Relaxed surfaces of Mg2Au5Ga (Pbam)

Miller indices refer to the conventional cell with roughly a = 5.8 Å, b = 11.2 Å, c = 4.4 Å. A slab's termination, or an adsorbate's site, needn't be the most stable one. Unless it was free, the lattice is the bulk crystal's, which may come from another functional.

A (041) slab with H added as an adsorbate (30 Au, 6 Ga, 1 H and 12 Mg atoms), relaxed in RPBE with the first 28 atoms held:
49
Lattice="5.7766 0 0 0 21.0725 0 0 0 19.5025" pbc="T T F"
Ga 5.732 1.357 5.938
Au 4.683 3.818 5.887
Ga 2.933 11.893 5.938
Au 3.982 14.355 5.887
Mg 4.78 8.994 5.993
Mg 3.885 19.53 5.993
Au 2.791 1.161 6.075
Au 0.366 6.407 6.066
Au 3.259 6.517 6.105
Au 0.098 11.698 6.075
Au 2.522 16.943 6.066
Au 5.405 17.053 6.105
Mg 1.812 3.952 6.225
Au 1.868 9.288 6.22
Mg 1.076 14.488 6.225
Au 1.021 19.824 6.22
Au 4.745 0.059 8.233
Au 3.92 10.595 8.233
Mg 4.747 5.312 8.334
Mg 3.918 15.849 8.334
Au 0.38 2.695 8.481
Au 3.269 2.847 8.522
Au 0 8.039 8.501
Ga 2.888 8.039 8.501
Au 2.508 13.231 8.481
Au 5.396 13.383 8.522
Ga 0 18.575 8.501
Au 2.888 18.575 8.501
Mg 1.86 0.236 8.672
Mg 1.038 10.757 8.734
Au 1.844 5.462 8.76
Au 1.022 16.002 8.782
Au 3.885 6.645 10.743
Mg 4.672 1.582 10.771
Mg 4.023 12.144 10.751
Au 4.737 17.34 10.815
Au 0.345 20.06 10.904
Au 3.231 20.191 10.945
Au 5.72 4.326 10.975
Mg 0.983 7.065 11.008
Au 2.986 14.923 10.981
Mg 1.881 17.599 11.026
Au 1.763 1.677 11.121
Ga 2.812 4.127 11.11
Au 2.522 9.565 11.093
Au 5.589 9.71 11.144
Au 1.164 12.421 11.083
Ga 0.009 14.8 11.134
H 4.054 9.985 11.965

A (041) slab with H added as an adsorbate (30 Au, 6 Ga, 1 H and 12 Mg atoms), relaxed in RPBE with the first 28 atoms held:
49
Lattice="5.7766 0 0 0 21.0725 0 0 0 19.5025" pbc="T T F"
Ga 5.732 1.357 5.938
Au 4.683 3.818 5.887
Ga 2.933 11.893 5.938
Au 3.982 14.355 5.887
Mg 4.78 8.994 5.993
Mg 3.885 19.53 5.993
Au 2.791 1.161 6.075
Au 0.366 6.407 6.066
Au 3.259 6.517 6.105
Au 0.098 11.698 6.075
Au 2.522 16.943 6.066
Au 5.405 17.053 6.105
Mg 1.812 3.952 6.225
Au 1.868 9.288 6.22
Mg 1.076 14.488 6.225
Au 1.021 19.824 6.22
Au 4.745 0.059 8.233
Au 3.92 10.595 8.233
Mg 4.747 5.312 8.334
Mg 3.918 15.849 8.334
Au 0.38 2.695 8.481
Au 3.269 2.847 8.522
Au 0 8.039 8.501
Ga 2.888 8.039 8.501
Au 2.508 13.231 8.481
Au 5.396 13.383 8.522
Ga 0 18.575 8.501
Au 2.888 18.575 8.501
Mg 1.857 0.263 8.717
Mg 1.037 10.776 8.678
Au 1.036 16.01 8.77
Au 1.833 5.437 8.875
Mg 4.677 1.542 10.753
Au 3.958 6.834 10.799
Mg 4.007 12.134 10.777
Au 4.776 17.268 10.835
Au 2.588 9.545 10.908
Au 0.308 19.998 10.883
Mg 1.038 7.108 11.047
Au 5.48 9.698 10.958
Au 2.995 14.895 10.961
Mg 1.917 17.579 11.025
Au 3.186 20.204 10.966
Ga 2.9 4.149 11.059
Au 5.612 4.477 11.12
Au 1.147 12.263 11.128
Ga 0.078 14.705 11.081
Au 1.807 1.658 11.306
H 0.393 2.806 11.73

A (041) slab with H added as an adsorbate (30 Au, 6 Ga, 1 H and 12 Mg atoms), relaxed in RPBE with the first 28 atoms held:
49
Lattice="5.7766 0 0 0 21.0725 0 0 0 19.5025" pbc="T T F"
Ga 5.732 1.357 5.938
Au 4.683 3.818 5.887
Ga 2.933 11.893 5.938
Au 3.982 14.355 5.887
Mg 4.78 8.994 5.993
Mg 3.885 19.53 5.993
Au 2.791 1.161 6.075
Au 0.366 6.407 6.066
Au 3.259 6.517 6.105
Au 0.098 11.698 6.075
Au 2.522 16.943 6.066
Au 5.405 17.053 6.105
Mg 1.812 3.952 6.225
Au 1.868 9.288 6.22
Mg 1.076 14.488 6.225
Au 1.021 19.824 6.22
Au 4.745 0.059 8.233
Au 3.92 10.595 8.233
Mg 4.747 5.312 8.334
Mg 3.918 15.849 8.334
Au 0.38 2.695 8.481
Au 3.269 2.847 8.522
Au 0 8.039 8.501
Ga 2.888 8.039 8.501
Au 2.508 13.231 8.481
Au 5.396 13.383 8.522
Ga 0 18.575 8.501
Au 2.888 18.575 8.501
Mg 1.86 0.233 8.682
Mg 1.017 10.774 8.675
Au 1.838 5.466 8.752
Au 1.037 16.008 8.785
Mg 4.782 1.511 10.785
Au 3.691 6.861 10.759
Mg 3.948 12.119 10.776
Au 4.788 17.298 10.831
Au 2.434 9.601 10.939
Au 5.34 9.623 10.936
Au 0.396 20.014 10.917
Au 3.279 20.173 10.947
Au 3.001 14.901 10.953
Mg 1.936 17.578 11.037
Au 1.899 1.654 11.147
Au 0.226 4.129 11.072
Ga 3.087 4.127 11.052
Mg 0.848 6.992 11.065
Au 1.061 12.245 11.125
Ga 0.058 14.707 11.08
H 0.287 5.331 12.261

A (041) slab (30 Au, 6 Ga and 12 Mg atoms), relaxed in RPBE with the first 28 atoms held:
48
Lattice="5.7766 0 0 0 21.0725 0 0 0 19.5025" pbc="T T F"
Ga 5.732 1.357 5.938
Au 4.683 3.818 5.887
Ga 2.933 11.893 5.938
Au 3.982 14.355 5.887
Mg 4.78 8.994 5.993
Mg 3.885 19.53 5.993
Au 2.791 1.161 6.075
Au 0.366 6.407 6.066
Au 3.259 6.517 6.105
Au 0.098 11.698 6.075
Au 2.522 16.943 6.066
Au 5.405 17.053 6.105
Mg 1.812 3.952 6.225
Au 1.868 9.288 6.22
Mg 1.076 14.488 6.225
Au 1.021 19.824 6.22
Au 4.745 0.059 8.233
Au 3.92 10.595 8.233
Mg 4.747 5.312 8.334
Mg 3.918 15.849 8.334
Au 0.38 2.695 8.481
Au 3.269 2.847 8.522
Au 0 8.039 8.501
Ga 2.888 8.039 8.501
Au 2.508 13.231 8.481
Au 5.396 13.383 8.522
Ga 0 18.575 8.501
Au 2.888 18.575 8.501
Mg 1.859 0.241 8.674
Mg 1.028 10.782 8.674
Au 1.854 5.464 8.783
Au 1.033 16.01 8.781
Mg 4.687 1.594 10.774
Au 3.899 6.752 10.797
Mg 3.962 12.132 10.784
Au 4.779 17.301 10.807
Au 2.521 9.53 10.886
Au 5.414 9.674 10.93
Au 0.357 20.075 10.901
Au 3.24 20.208 10.937
Au 5.688 4.368 10.964
Mg 0.988 7.063 11.021
Au 2.99 14.905 10.964
Mg 1.912 17.606 11.023
Au 1.779 1.725 11.117
Ga 2.845 4.172 11.106
Au 1.096 12.265 11.115
Ga 0.061 14.719 11.09
